Relaxed structures from a DFT study of CN adsorbed on Ni(111)

They can include metastable forms and reference structures, such as a clean host or a free molecule. Learned potentials proposed many of the starting structures, and made any amorphous part.

A slab (CNNi64, net moment 39.3 μB), relaxed in rev-vdW-DF2 with the first 32 atoms held:
66
Lattice="9.8909 0 0 -4.9455 8.5658 0 0 0 22.5" pbc="T T F"
Ni 0 0 6
Ni 2.473 0 6
Ni 4.946 0 6
Ni 7.418 0 6
Ni -1.236 2.141 6
Ni 1.236 2.141 6
Ni 3.709 2.141 6
Ni 6.182 2.141 6
Ni -2.473 4.283 6
Ni 0 4.283 6
Ni 2.473 4.283 6
Ni 4.946 4.283 6
Ni -3.709 6.424 6
Ni -1.236 6.424 6
Ni 1.236 6.424 6
Ni 3.709 6.424 6
Ni 0 1.428 8.019
Ni 2.473 1.428 8.019
Ni 4.946 1.428 8.019
Ni 7.418 1.428 8.019
Ni -1.236 3.569 8.019
Ni 1.236 3.569 8.019
Ni 3.709 3.569 8.019
Ni 6.182 3.569 8.019
Ni -2.473 5.71 8.019
Ni 0 5.71 8.019
Ni 2.473 5.71 8.019
Ni 4.946 5.71 8.019
Ni -3.709 7.852 8.019
Ni -1.236 7.852 8.019
Ni 1.236 7.852 8.019
Ni 3.709 7.852 8.019
Ni 1.247 0.711 10.031
Ni 6.19 0.713 10.024
Ni 8.66 0.712 10.039
Ni 2.465 2.847 10.021
Ni 4.945 2.86 10.017
Ni 7.424 2.852 10.036
Ni -1.229 4.998 10.03
Ni 1.229 4.988 10.022
Ni 3.705 4.989 10.016
Ni 6.188 4.994 10.027
Ni -2.462 7.139 10.031
Ni 2.483 7.13 10.017
Ni 4.952 7.137 10.027
Ni 3.735 0.706 10.062
Ni -0.025 2.835 10.069
Ni 0.012 7.158 10.061
Ni 1.242 2.134 12.031
Ni 3.67 2.165 12.015
Ni 6.1 2.228 12.011
Ni -2.461 4.323 12.021
Ni 0.002 4.281 12.03
Ni 2.468 4.275 12.02
Ni 4.931 4.312 12.01
Ni -3.691 6.427 12.028
Ni -1.22 6.436 12.032
Ni 1.244 6.37 12.016
Ni 3.735 6.389 12.01
Ni 2.514 8.442 12.014
Ni -4.897 8.544 12.022
Ni -2.449 8.563 12.034
Ni 4.983 0.016 12.182
Ni -1.217 2.145 12.172
C 7.407 1.414 13.311
N 6.342 0.799 13.524

A slab (CNNi64, net moment 39.3 μB), relaxed in rev-vdW-DF2 with the first 32 atoms held:
66
Lattice="9.8909 0 0 -4.9455 8.5658 0 0 0 22.5" pbc="T T F"
Ni 0 0 6
Ni 2.473 0 6
Ni 4.946 0 6
Ni 7.418 0 6
Ni -1.236 2.141 6
Ni 1.236 2.141 6
Ni 3.709 2.141 6
Ni 6.182 2.141 6
Ni -2.473 4.283 6
Ni 0 4.283 6
Ni 2.473 4.283 6
Ni 4.946 4.283 6
Ni -3.709 6.424 6
Ni -1.236 6.424 6
Ni 1.236 6.424 6
Ni 3.709 6.424 6
Ni 0 1.428 8.019
Ni 2.473 1.428 8.019
Ni 4.946 1.428 8.019
Ni 7.418 1.428 8.019
Ni -1.236 3.569 8.019
Ni 1.236 3.569 8.019
Ni 3.709 3.569 8.019
Ni 6.182 3.569 8.019
Ni -2.473 5.71 8.019
Ni 0 5.71 8.019
Ni 2.473 5.71 8.019
Ni 4.946 5.71 8.019
Ni -3.709 7.852 8.019
Ni -1.236 7.852 8.019
Ni 1.236 7.852 8.019
Ni 3.709 7.852 8.019
Ni 1.236 0.707 10.024
Ni 3.717 0.711 10.017
Ni 6.182 0.721 10.016
Ni 8.647 0.71 10.017
Ni 4.946 2.866 10.021
Ni 7.418 2.866 10.021
Ni -1.234 4.989 10.031
Ni 1.236 4.987 10.031
Ni 3.706 4.989 10.03
Ni -2.474 7.135 10.037
Ni -0.001 7.133 10.027
Ni 2.473 7.133 10.027
Ni 4.946 7.135 10.037
Ni 0.015 2.836 10.061
Ni 2.457 2.836 10.061
Ni 6.182 5.029 10.07
Ni 2.595 0.027 12.013
Ni 9.769 0.026 12.013
Ni 6.182 2.149 12.02
Ni 3.755 2.163 12.015
Ni 8.609 2.163 12.015
Ni -2.47 4.282 12.03
Ni 0.008 4.263 12.033
Ni 2.465 4.263 12.033
Ni 4.942 4.282 12.03
Ni -1.201 6.394 12.022
Ni 1.236 6.407 12.028
Ni 3.673 6.394 12.021
Ni 0.038 8.563 12.01
Ni 2.435 8.563 12.01
Ni 1.236 2.102 12.184
Ni 6.182 6.405 12.173
C -3.709 7.869 13.31
N 1.237 0.533 13.517

A slab (CNNi64, net moment 39.3 μB), relaxed in rev-vdW-DF2 with the first 32 atoms held:
66
Lattice="9.8909 0 0 -4.9455 8.5658 0 0 0 22.5" pbc="T T F"
Ni 0 0 6
Ni 2.473 0 6
Ni 4.946 0 6
Ni 7.418 0 6
Ni -1.236 2.141 6
Ni 1.236 2.141 6
Ni 3.709 2.141 6
Ni 6.182 2.141 6
Ni -2.473 4.283 6
Ni 0 4.283 6
Ni 2.473 4.283 6
Ni 4.946 4.283 6
Ni -3.709 6.424 6
Ni -1.236 6.424 6
Ni 1.236 6.424 6
Ni 3.709 6.424 6
Ni 0 1.428 8.019
Ni 2.473 1.428 8.019
Ni 4.946 1.428 8.019
Ni 7.418 1.428 8.019
Ni -1.236 3.569 8.019
Ni 1.236 3.569 8.019
Ni 3.709 3.569 8.019
Ni 6.182 3.569 8.019
Ni -2.473 5.71 8.019
Ni 0 5.71 8.019
Ni 2.473 5.71 8.019
Ni 4.946 5.71 8.019
Ni -3.709 7.852 8.019
Ni -1.236 7.852 8.019
Ni 1.236 7.852 8.019
Ni 3.709 7.852 8.019
Ni 1.245 0.705 10.036
Ni 3.712 0.704 10.037
Ni 6.187 0.71 10.024
Ni 8.66 0.711 10.025
Ni 2.478 2.846 10.025
Ni 0.001 2.852 10.023
Ni 4.955 2.851 10.022
Ni 7.423 2.863 10.015
Ni -1.23 5.004 10.025
Ni 6.184 5.005 10.025
Ni 0.01 7.127 10.029
Ni 2.478 7.128 10.03
Ni 4.947 7.127 10.029
Ni 1.257 4.979 10.059
Ni 3.697 4.977 10.058
Ni -2.467 7.169 10.073
Ni 1.107 2.129 12.008
Ni 3.854 2.127 12.008
Ni 6.232 2.137 12.012
Ni 8.618 2.141 12.012
Ni -2.468 4.293 12.021
Ni -0.036 4.304 12.019
Ni 4.992 4.302 12.02
Ni -3.704 6.431 12.033
Ni -1.229 6.431 12.034
Ni 1.249 6.407 12.032
Ni 3.709 6.406 12.031
Ni 0.052 8.528 12.015
Ni 2.48 8.548 12.029
Ni 4.908 8.529 12.014
Ni 2.481 0.006 12.181
Ni 2.479 4.255 12.188
C 2.481 2.764 13.309
N 2.48 1.525 13.478

A slab (CNNi64, net moment 39.2 μB), relaxed in rev-vdW-DF2 with the first 32 atoms held:
66
Lattice="9.8909 0 0 -4.9455 8.5658 0 0 0 22.5" pbc="T T F"
Ni 0 0 6
Ni 2.473 0 6
Ni 4.946 0 6
Ni 7.418 0 6
Ni -1.236 2.141 6
Ni 1.236 2.141 6
Ni 3.709 2.141 6
Ni 6.182 2.141 6
Ni -2.473 4.283 6
Ni 0 4.283 6
Ni 2.473 4.283 6
Ni 4.946 4.283 6
Ni -3.709 6.424 6
Ni -1.236 6.424 6
Ni 1.236 6.424 6
Ni 3.709 6.424 6
Ni 0 1.428 8.019
Ni 2.473 1.428 8.019
Ni 4.946 1.428 8.019
Ni 7.418 1.428 8.019
Ni -1.236 3.569 8.019
Ni 1.236 3.569 8.019
Ni 3.709 3.569 8.019
Ni 6.182 3.569 8.019
Ni -2.473 5.71 8.019
Ni 0 5.71 8.019
Ni 2.473 5.71 8.019
Ni 4.946 5.71 8.019
Ni -3.709 7.852 8.019
Ni -1.236 7.852 8.019
Ni 1.236 7.852 8.019
Ni 3.709 7.852 8.019
Ni 1.242 0.713 10.03
Ni 3.715 0.713 10.035
Ni 6.184 0.713 10.036
Ni 8.658 0.713 10.029
Ni 2.483 2.849 10.039
Ni 7.414 2.848 10.04
Ni 0.004 2.854 10.029
Ni 4.95 2.851 10.035
Ni -1.233 4.995 10.029
Ni 1.239 4.994 10.029
Ni 3.712 4.993 10.03
Ni 6.186 4.992 10.03
Ni -2.467 7.137 10.03
Ni 0.004 7.145 10.04
Ni 2.475 7.136 10.029
Ni 4.949 7.136 10.031
Ni -1.225 2.14 12.024
Ni 1.232 2.142 12.024
Ni -2.464 4.286 12.025
Ni 0.003 4.281 12.028
Ni 2.471 4.286 12.024
Ni 4.949 4.306 12.023
Ni -3.705 6.422 12.028
Ni -1.235 6.415 12.025
Ni 1.243 6.415 12.024
Ni 3.714 6.422 12.029
Ni 2.5 8.55 12.022
Ni -4.941 8.563 12.029
Ni -2.491 8.551 12.023
Ni 3.693 2.151 12.071
Ni 6.207 2.151 12.075
Ni 0.004 8.539 12.075
C 4.948 1.427 13.434
N 4.96 1.418 14.627
